Relaxed structures from a DFT study of NiCp2 adsorbed on Si-terminated NiSi2(111)

They can include metastable forms and reference structures, such as a clean host or a free molecule. Learned potentials proposed many of the starting structures, and made any amorphous part.

A slab (C10H10Ni49Si96, net moment 0.6 μB), relaxed in rev-vdW-DF2 with the first 72 atoms held:
165
Lattice="13.3188 0 0 -6.6594 11.5344 0 0 0 30" pbc="T T F"
Si 2.22 0 6
Si 8.879 0 6
Si -1.11 1.922 6
Si 5.549 1.922 6
Si 2.22 3.845 6
Si 8.879 3.845 6
Si -1.11 5.767 6
Si 5.55 5.767 6
Si -4.44 7.69 6
Si 2.22 7.69 6
Si -1.11 9.612 6
Si 5.55 9.612 6
Ni 4.44 0 6.785
Ni 11.099 0 6.785
Ni 1.11 1.922 6.785
Ni 7.769 1.922 6.785
Ni -2.22 3.845 6.785
Ni 4.44 3.845 6.785
Ni 1.11 5.767 6.785
Ni 7.769 5.767 6.785
Ni -2.22 7.69 6.785
Ni 4.44 7.69 6.785
Ni -5.549 9.612 6.785
Ni 1.11 9.612 6.785
Si 0 0 7.57
Si 6.659 0 7.57
Si 3.33 1.922 7.57
Si 9.989 1.922 7.57
Si 0 3.845 7.57
Si 6.659 3.845 7.57
Si -3.33 5.767 7.57
Si 3.33 5.767 7.57
Si 0 7.69 7.57
Si 6.659 7.69 7.57
Si -3.33 9.612 7.57
Si 3.33 9.612 7.57
Si 4.44 0 9.139
Si 11.099 0 9.139
Si 1.11 1.922 9.139
Si 7.769 1.922 9.139
Si -2.22 3.845 9.139
Si 4.44 3.845 9.139
Si 1.11 5.767 9.139
Si 7.769 5.767 9.139
Si -2.22 7.69 9.139
Si 4.44 7.69 9.139
Si -5.549 9.612 9.139
Si 1.11 9.612 9.139
Ni 0 0 9.924
Ni 6.659 0 9.924
Ni 3.33 1.922 9.924
Ni 9.989 1.922 9.924
Ni 0 3.845 9.924
Ni 6.659 3.845 9.924
Ni -3.33 5.767 9.924
Ni 3.33 5.767 9.924
Ni 0 7.69 9.924
Ni 6.659 7.69 9.924
Ni -3.33 9.612 9.924
Ni 3.33 9.612 9.924
Si 2.22 0 10.709
Si 8.879 0 10.709
Si -1.11 1.922 10.709
Si 5.549 1.922 10.709
Si 2.22 3.845 10.709
Si 8.879 3.845 10.709
Si -1.11 5.767 10.709
Si 5.55 5.767 10.709
Si -4.44 7.69 10.709
Si 2.22 7.69 10.709
Si -1.11 9.612 10.709
Si 5.55 9.612 10.709
Si 0.005 0.009 12.274
Si 6.665 0.008 12.277
Si 3.332 1.932 12.277
Si 9.995 1.931 12.277
Si -0.001 3.855 12.275
Si 6.664 3.855 12.28
Si -3.323 5.78 12.277
Si 3.334 5.777 12.278
Si 0.006 7.7 12.274
Si 6.665 7.7 12.278
Si -3.321 9.627 12.276
Si 3.338 9.617 12.276
Ni 2.22 0.01 13.069
Ni 8.888 0.001 13.06
Ni -1.105 1.927 13.069
Ni 5.551 1.929 13.064
Ni 2.216 3.854 13.062
Ni 8.886 3.855 13.063
Ni -1.105 5.779 13.069
Ni 5.553 5.776 13.068
Ni -4.431 7.706 13.061
Ni 2.222 7.697 13.071
Ni -1.103 9.618 13.07
Ni 5.556 9.621 13.072
Si 7.773 1.926 13.829
Si 4.438 3.85 13.837
Si 7.775 5.777 13.835
Si 4.441 0.004 13.853
Si 11.101 0.003 13.859
Si 1.11 1.929 13.856
Si -2.216 3.85 13.852
Si 1.11 5.772 13.858
Si -2.217 7.698 13.856
Si 4.441 7.694 13.857
Si -5.546 9.618 13.858
Si 1.115 9.617 13.859
Si 2.221 0.014 15.449
Si 8.885 0.007 15.439
Si -1.112 1.927 15.449
Si 2.22 3.854 15.439
Si -1.108 5.782 15.449
Si -4.435 7.701 15.438
Si -1.099 9.624 15.45
Si 5.547 1.923 15.457
Si 8.894 3.854 15.455
Si 5.551 5.78 15.462
Si 2.225 7.693 15.453
Si 5.559 9.618 15.453
Ni 7.777 1.926 16.112
Ni 4.433 3.852 16.126
Ni 7.779 5.782 16.123
Ni 4.438 0.002 16.163
Ni 11.102 0.006 16.17
Ni 1.11 1.933 16.166
Ni -2.207 3.855 16.161
Ni 1.113 5.775 16.169
Ni -2.216 7.703 16.167
Ni 4.442 7.702 16.168
Ni -5.543 9.621 16.17
Ni 1.118 9.621 16.171
Si 0.003 0.009 16.902
Si 6.668 0.03 16.908
Si 3.337 1.94 16.901
Si 9.974 1.937 16.907
Si 6.668 3.846 16.904
Si 0.001 3.855 16.888
Si -3.335 5.777 16.897
Si 3.34 5.762 16.911
Si 0.005 7.701 16.902
Si 6.672 7.685 16.91
Si -3.324 9.623 16.886
Si 3.335 9.62 16.889
C 6.63 3.909 18.904
H 6.089 4.851 19.088
H 4.955 2.445 19.442
H 8.74 4.621 19.432
C 6.016 2.687 19.504
C 7.998 3.826 19.497
C 7.029 1.771 19.875
C 8.281 2.491 19.871
H 6.89 0.725 20.137
H 9.257 2.085 20.128
Ni 7.042 3.205 21.305
H 5.692 5.557 22.146
C 6.202 4.676 22.527
H 4.557 3.158 22.7
H 8.341 5.344 22.667
C 5.606 3.414 22.827
C 7.598 4.564 22.811
C 6.627 2.538 23.331
C 7.852 3.246 23.32
H 6.482 1.507 23.639
H 8.822 2.858 23.618

A slab (C10H10Ni49Si96), relaxed in rev-vdW-DF2 with the first 72 atoms held:
165
Lattice="13.3188 0 0 -6.6594 11.5344 0 0 0 30" pbc="T T F"
Si 2.22 0 6
Si 8.879 0 6
Si -1.11 1.922 6
Si 5.549 1.922 6
Si 2.22 3.845 6
Si 8.879 3.845 6
Si -1.11 5.767 6
Si 5.55 5.767 6
Si -4.44 7.69 6
Si 2.22 7.69 6
Si -1.11 9.612 6
Si 5.55 9.612 6
Ni 4.44 0 6.785
Ni 11.099 0 6.785
Ni 1.11 1.922 6.785
Ni 7.769 1.922 6.785
Ni -2.22 3.845 6.785
Ni 4.44 3.845 6.785
Ni 1.11 5.767 6.785
Ni 7.769 5.767 6.785
Ni -2.22 7.69 6.785
Ni 4.44 7.69 6.785
Ni -5.549 9.612 6.785
Ni 1.11 9.612 6.785
Si 0 0 7.57
Si 6.659 0 7.57
Si 3.33 1.922 7.57
Si 9.989 1.922 7.57
Si 0 3.845 7.57
Si 6.659 3.845 7.57
Si -3.33 5.767 7.57
Si 3.33 5.767 7.57
Si 0 7.69 7.57
Si 6.659 7.69 7.57
Si -3.33 9.612 7.57
Si 3.33 9.612 7.57
Si 4.44 0 9.139
Si 11.099 0 9.139
Si 1.11 1.922 9.139
Si 7.769 1.922 9.139
Si -2.22 3.845 9.139
Si 4.44 3.845 9.139
Si 1.11 5.767 9.139
Si 7.769 5.767 9.139
Si -2.22 7.69 9.139
Si 4.44 7.69 9.139
Si -5.549 9.612 9.139
Si 1.11 9.612 9.139
Ni 0 0 9.924
Ni 6.659 0 9.924
Ni 3.33 1.922 9.924
Ni 9.989 1.922 9.924
Ni 0 3.845 9.924
Ni 6.659 3.845 9.924
Ni -3.33 5.767 9.924
Ni 3.33 5.767 9.924
Ni 0 7.69 9.924
Ni 6.659 7.69 9.924
Ni -3.33 9.612 9.924
Ni 3.33 9.612 9.924
Si 2.22 0 10.709
Si 8.879 0 10.709
Si -1.11 1.922 10.709
Si 5.549 1.922 10.709
Si 2.22 3.845 10.709
Si 8.879 3.845 10.709
Si -1.11 5.767 10.709
Si 5.55 5.767 10.709
Si -4.44 7.69 10.709
Si 2.22 7.69 10.709
Si -1.11 9.612 10.709
Si 5.55 9.612 10.709
Si 0.007 0.015 12.277
Si 6.668 0.004 12.278
Si 3.345 1.918 12.273
Si 9.988 1.923 12.287
Si 0.004 3.84 12.277
Si 6.659 3.852 12.274
Si -3.332 5.777 12.277
Si 3.338 5.777 12.278
Si 0.005 7.713 12.277
Si 6.659 7.702 12.276
Si -3.33 9.629 12.286
Si 3.345 9.638 12.274
Ni 2.236 3.825 13.041
Ni -1.11 5.776 13.05
Ni 2.236 7.728 13.039
Ni 2.217 0.021 13.09
Ni -1.108 1.924 13.071
Ni 5.565 1.922 13.068
Ni 8.872 3.851 13.063
Ni 5.55 5.774 13.069
Ni -4.446 7.7 13.063
Ni -1.108 9.625 13.069
Ni 5.564 9.628 13.069
Ni 2.216 11.529 13.092
Si 1.131 5.775 13.714
Si 11.095 3.847 13.837
Si -2.223 7.697 13.839
Si 4.44 0.004 13.87
Si 11.099 0.004 13.871
Si 1.101 1.938 13.898
Si 7.774 1.921 13.867
Si 4.448 3.835 13.851
Si 7.765 5.771 13.856
Si 4.447 7.707 13.851
Si -5.545 9.623 13.866
Si 1.1 9.605 13.899
Si 2.249 3.824 15.437
Si 8.879 3.845 15.439
Si -1.077 5.775 15.425
Si -4.438 7.705 15.441
Si 2.248 7.723 15.436
Si 2.202 0.044 15.478
Si 5.566 1.915 15.45
Si 12.193 1.922 15.472
Si 5.544 5.776 15.451
Si -1.126 9.625 15.471
Si 5.565 9.637 15.452
Si 2.2 11.502 15.481
Ni 1.212 5.774 15.926
Ni -2.218 3.863 16.134
Ni -2.216 7.686 16.138
Ni 4.424 0.026 16.18
Ni 7.783 1.911 16.181
Ni 1.071 1.981 16.23
Ni 4.467 3.829 16.159
Ni 7.767 5.774 16.167
Ni 4.466 7.721 16.159
Ni -5.536 9.637 16.18
Ni 1.068 9.561 16.231
Ni 4.421 11.523 16.183
Si -0.009 0.031 16.931
Si 3.311 1.946 16.92
Si 10.009 1.952 16.905
Si 6.67 3.843 16.888
Si -3.323 5.773 16.873
Si 3.336 5.774 16.877
Si 6.669 7.706 16.888
Si -3.311 9.599 16.903
Si 3.311 9.6 16.918
Si -0.008 11.518 16.928
Si 0.007 4.034 16.955
Si 0.006 7.507 16.971
C 0.118 4.962 18.721
C 0.119 6.554 18.731
H 1.083 4.583 19.101
H 1.087 6.927 19.11
C -1.04 4.621 19.622
C -1.034 6.883 19.642
H -1.378 3.589 19.746
C -1.901 5.753 19.795
H -1.366 7.914 19.788
H -2.959 5.754 20.056
Ni -0.627 5.732 21.233
H 2.125 5.684 22.003
C 1.113 5.693 22.4
H 0.586 3.514 22.522
H 0.647 7.881 22.581
C 0.299 4.552 22.673
C 0.331 6.848 22.703
C -0.952 5.003 23.22
C -0.933 6.418 23.238
H -1.774 4.365 23.533
H -1.737 7.07 23.569

A slab (C10H10Ni49Si96), relaxed in rev-vdW-DF2 with the first 72 atoms held:
165
Lattice="13.3188 0 0 -6.6594 11.5344 0 0 0 30" pbc="T T F"
Si 2.22 0 6
Si 8.879 0 6
Si -1.11 1.922 6
Si 5.549 1.922 6
Si 2.22 3.845 6
Si 8.879 3.845 6
Si -1.11 5.767 6
Si 5.55 5.767 6
Si -4.44 7.69 6
Si 2.22 7.69 6
Si -1.11 9.612 6
Si 5.55 9.612 6
Ni 4.44 0 6.785
Ni 11.099 0 6.785
Ni 1.11 1.922 6.785
Ni 7.769 1.922 6.785
Ni -2.22 3.845 6.785
Ni 4.44 3.845 6.785
Ni 1.11 5.767 6.785
Ni 7.769 5.767 6.785
Ni -2.22 7.69 6.785
Ni 4.44 7.69 6.785
Ni -5.549 9.612 6.785
Ni 1.11 9.612 6.785
Si 0 0 7.57
Si 6.659 0 7.57
Si 3.33 1.922 7.57
Si 9.989 1.922 7.57
Si 0 3.845 7.57
Si 6.659 3.845 7.57
Si -3.33 5.767 7.57
Si 3.33 5.767 7.57
Si 0 7.69 7.57
Si 6.659 7.69 7.57
Si -3.33 9.612 7.57
Si 3.33 9.612 7.57
Si 4.44 0 9.139
Si 11.099 0 9.139
Si 1.11 1.922 9.139
Si 7.769 1.922 9.139
Si -2.22 3.845 9.139
Si 4.44 3.845 9.139
Si 1.11 5.767 9.139
Si 7.769 5.767 9.139
Si -2.22 7.69 9.139
Si 4.44 7.69 9.139
Si -5.549 9.612 9.139
Si 1.11 9.612 9.139
Ni 0 0 9.924
Ni 6.659 0 9.924
Ni 3.33 1.922 9.924
Ni 9.989 1.922 9.924
Ni 0 3.845 9.924
Ni 6.659 3.845 9.924
Ni -3.33 5.767 9.924
Ni 3.33 5.767 9.924
Ni 0 7.69 9.924
Ni 6.659 7.69 9.924
Ni -3.33 9.612 9.924
Ni 3.33 9.612 9.924
Si 2.22 0 10.709
Si 8.879 0 10.709
Si -1.11 1.922 10.709
Si 5.549 1.922 10.709
Si 2.22 3.845 10.709
Si 8.879 3.845 10.709
Si -1.11 5.767 10.709
Si 5.55 5.767 10.709
Si -4.44 7.69 10.709
Si 2.22 7.69 10.709
Si -1.11 9.612 10.709
Si 5.55 9.612 10.709
Si 0.003 0.013 12.283
Si 6.673 0.024 12.274
Si 3.338 1.929 12.277
Si 9.996 1.937 12.277
Si 0.013 3.844 12.274
Si 6.662 3.853 12.284
Si -3.326 5.768 12.28
Si 3.33 5.776 12.274
Si 0.005 7.701 12.278
Si 6.66 7.7 12.279
Si -3.325 9.631 12.28
Si 3.329 9.624 12.274
Ni -1.097 5.754 13.046
Ni -1.097 9.645 13.044
Ni 2.223 0.013 13.07
Ni 8.891 0.015 13.07
Ni -1.109 1.936 13.079
Ni 5.55 1.928 13.08
Ni 2.232 3.847 13.069
Ni 8.882 3.849 13.073
Ni 5.543 5.777 13.064
Ni -4.439 7.699 13.059
Ni 2.22 7.698 13.065
Ni 5.543 9.621 13.063
Si 7.767 5.771 13.84
Si -2.202 7.698 13.752
Si -5.552 9.619 13.839
Si 4.437 0.003 13.876
Si 11.102 0.009 13.864
Si 1.111 1.927 13.866
Si 7.77 1.929 13.867
Si 4.444 3.847 13.864
Si -2.223 3.854 13.878
Si 1.115 5.763 13.851
Si 4.433 7.695 13.856
Si 1.114 9.627 13.851
Si 2.23 3.845 15.45
Si -1.093 5.758 15.44
Si 5.546 5.774 15.441
Si 2.215 7.7 15.444
Si -1.094 9.638 15.437
Si 5.546 9.624 15.441
Si 2.216 0.009 15.473
Si 8.888 0.021 15.451
Si -1.117 1.949 15.464
Si 5.541 1.913 15.465
Si 8.876 3.854 15.475
Si -4.424 7.699 15.453
Ni -2.164 7.698 15.987
Ni 7.763 5.78 16.133
Ni 7.763 9.618 16.132
Ni 11.106 0.019 16.178
Ni 1.102 1.943 16.177
Ni 7.759 1.92 16.179
Ni 4.447 3.845 16.179
Ni -2.236 3.878 16.196
Ni 1.127 5.763 16.159
Ni 4.432 7.699 16.166
Ni 1.127 9.636 16.16
Ni -2.237 11.516 16.193
Si 3.329 1.913 16.916
Si 9.988 1.951 16.919
Si -0.012 3.865 16.912
Si 6.674 3.871 16.902
Si 3.331 5.772 16.891
Si -0.015 7.698 16.869
Si 6.66 7.698 16.879
Si 3.33 9.627 16.892
Si -6.646 11.528 16.901
Si -0.014 11.531 16.91
Si -3.322 5.889 16.952
Si -3.323 9.509 16.954
C -3.346 6.463 18.893
C -3.348 8.928 18.895
C -4.15 7.694 19.242
H 8.076 7.694 19.25
H 9.609 5.553 19.398
C -2.036 6.986 19.437
C -2.037 8.405 19.438
H -3.712 9.836 19.401
H -1.147 6.373 19.596
H -1.149 9.019 19.598
Ni -3.121 7.695 20.963
H 7.692 7.985 22.183
C 8.746 7.845 22.412
H 8.941 5.598 22.491
C 9.405 6.575 22.585
H -3.821 9.956 22.626
C -3.624 8.888 22.658
C -2.554 6.842 22.867
C -2.37 8.267 22.899
H -1.772 6.101 23.011
H -1.427 8.777 23.076

A slab (C10H10Ni49Si96, net moment 0.6 μB), relaxed in rev-vdW-DF2 with the first 72 atoms held:
165
Lattice="13.3188 0 0 -6.6594 11.5344 0 0 0 30" pbc="T T F"
Si 2.22 0 6
Si 8.879 0 6
Si -1.11 1.922 6
Si 5.549 1.922 6
Si 2.22 3.845 6
Si 8.879 3.845 6
Si -1.11 5.767 6
Si 5.55 5.767 6
Si -4.44 7.69 6
Si 2.22 7.69 6
Si -1.11 9.612 6
Si 5.55 9.612 6
Ni 4.44 0 6.785
Ni 11.099 0 6.785
Ni 1.11 1.922 6.785
Ni 7.769 1.922 6.785
Ni -2.22 3.845 6.785
Ni 4.44 3.845 6.785
Ni 1.11 5.767 6.785
Ni 7.769 5.767 6.785
Ni -2.22 7.69 6.785
Ni 4.44 7.69 6.785
Ni -5.549 9.612 6.785
Ni 1.11 9.612 6.785
Si 0 0 7.57
Si 6.659 0 7.57
Si 3.33 1.922 7.57
Si 9.989 1.922 7.57
Si 0 3.845 7.57
Si 6.659 3.845 7.57
Si -3.33 5.767 7.57
Si 3.33 5.767 7.57
Si 0 7.69 7.57
Si 6.659 7.69 7.57
Si -3.33 9.612 7.57
Si 3.33 9.612 7.57
Si 4.44 0 9.139
Si 11.099 0 9.139
Si 1.11 1.922 9.139
Si 7.769 1.922 9.139
Si -2.22 3.845 9.139
Si 4.44 3.845 9.139
Si 1.11 5.767 9.139
Si 7.769 5.767 9.139
Si -2.22 7.69 9.139
Si 4.44 7.69 9.139
Si -5.549 9.612 9.139
Si 1.11 9.612 9.139
Ni 0 0 9.924
Ni 6.659 0 9.924
Ni 3.33 1.922 9.924
Ni 9.989 1.922 9.924
Ni 0 3.845 9.924
Ni 6.659 3.845 9.924
Ni -3.33 5.767 9.924
Ni 3.33 5.767 9.924
Ni 0 7.69 9.924
Ni 6.659 7.69 9.924
Ni -3.33 9.612 9.924
Ni 3.33 9.612 9.924
Si 2.22 0 10.709
Si 8.879 0 10.709
Si -1.11 1.922 10.709
Si 5.549 1.922 10.709
Si 2.22 3.845 10.709
Si 8.879 3.845 10.709
Si -1.11 5.767 10.709
Si 5.55 5.767 10.709
Si -4.44 7.69 10.709
Si 2.22 7.69 10.709
Si -1.11 9.612 10.709
Si 5.55 9.612 10.709
Si 0.005 0.009 12.274
Si 6.665 0.008 12.277
Si 3.332 1.933 12.277
Si 9.995 1.931 12.277
Si 0 3.855 12.275
Si 6.664 3.855 12.28
Si -3.323 5.78 12.277
Si 3.335 5.777 12.278
Si 0.006 7.7 12.274
Si 6.665 7.7 12.278
Si -3.321 9.627 12.276
Si 3.338 9.617 12.276
Ni 2.22 0.01 13.069
Ni 8.888 0.002 13.06
Ni -1.105 1.927 13.069
Ni 5.551 1.929 13.064
Ni 2.216 3.854 13.062
Ni 8.886 3.855 13.063
Ni -1.105 5.779 13.069
Ni 5.554 5.776 13.068
Ni -4.431 7.706 13.061
Ni 2.222 7.697 13.071
Ni -1.102 9.618 13.07
Ni 5.556 9.621 13.072
Si 7.774 1.926 13.829
Si 4.439 3.85 13.837
Si 7.775 5.777 13.835
Si 4.441 0.004 13.853
Si 11.101 0.003 13.859
Si 1.11 1.929 13.856
Si -2.216 3.85 13.852
Si 1.111 5.772 13.858
Si -2.217 7.698 13.856
Si 4.442 7.694 13.858
Si -5.546 9.618 13.858
Si 1.115 9.617 13.859
Si 2.221 0.014 15.449
Si 8.885 0.007 15.439
Si -1.111 1.927 15.449
Si 2.22 3.855 15.439
Si -1.108 5.782 15.449
Si -4.434 7.701 15.438
Si -1.098 9.625 15.45
Si 5.547 1.923 15.457
Si 8.895 3.855 15.455
Si 5.551 5.78 15.462
Si 2.225 7.693 15.452
Si 5.56 9.618 15.453
Ni 7.777 1.926 16.112
Ni 4.434 3.852 16.127
Ni 7.779 5.782 16.123
Ni 4.439 0.002 16.163
Ni 11.102 0.007 16.17
Ni 1.11 1.933 16.166
Ni -2.207 3.855 16.162
Ni 1.113 5.775 16.169
Ni -2.216 7.703 16.167
Ni 4.442 7.702 16.168
Ni -5.542 9.621 16.17
Ni 1.118 9.621 16.171
Si 0.003 0.01 16.902
Si 6.668 0.03 16.908
Si 3.337 1.94 16.9
Si 9.975 1.937 16.907
Si 6.669 3.846 16.905
Si 0.002 3.855 16.888
Si -3.335 5.777 16.898
Si 3.341 5.762 16.911
Si 0.005 7.701 16.902
Si 6.672 7.685 16.91
Si -3.324 9.623 16.886
Si 3.335 9.621 16.889
C 6.634 3.907 18.905
H 6.101 4.853 19.09
H 4.946 2.457 19.439
H 8.75 4.6 19.436
C 6.009 2.689 19.501
C 8 3.811 19.5
C 7.013 1.764 19.872
C 8.271 2.472 19.871
H 6.864 0.719 20.132
H 9.243 2.057 20.128
Ni 7.041 3.196 21.305
H 6.056 5.72 22.162
C 6.39 4.756 22.536
H 4.508 3.534 22.57
C 5.577 3.607 22.758
H 8.601 5.049 22.808
C 7.732 4.401 22.887
C 6.411 2.556 23.276
C 7.735 3.049 23.363
H 6.079 1.554 23.535
H 8.607 2.495 23.697
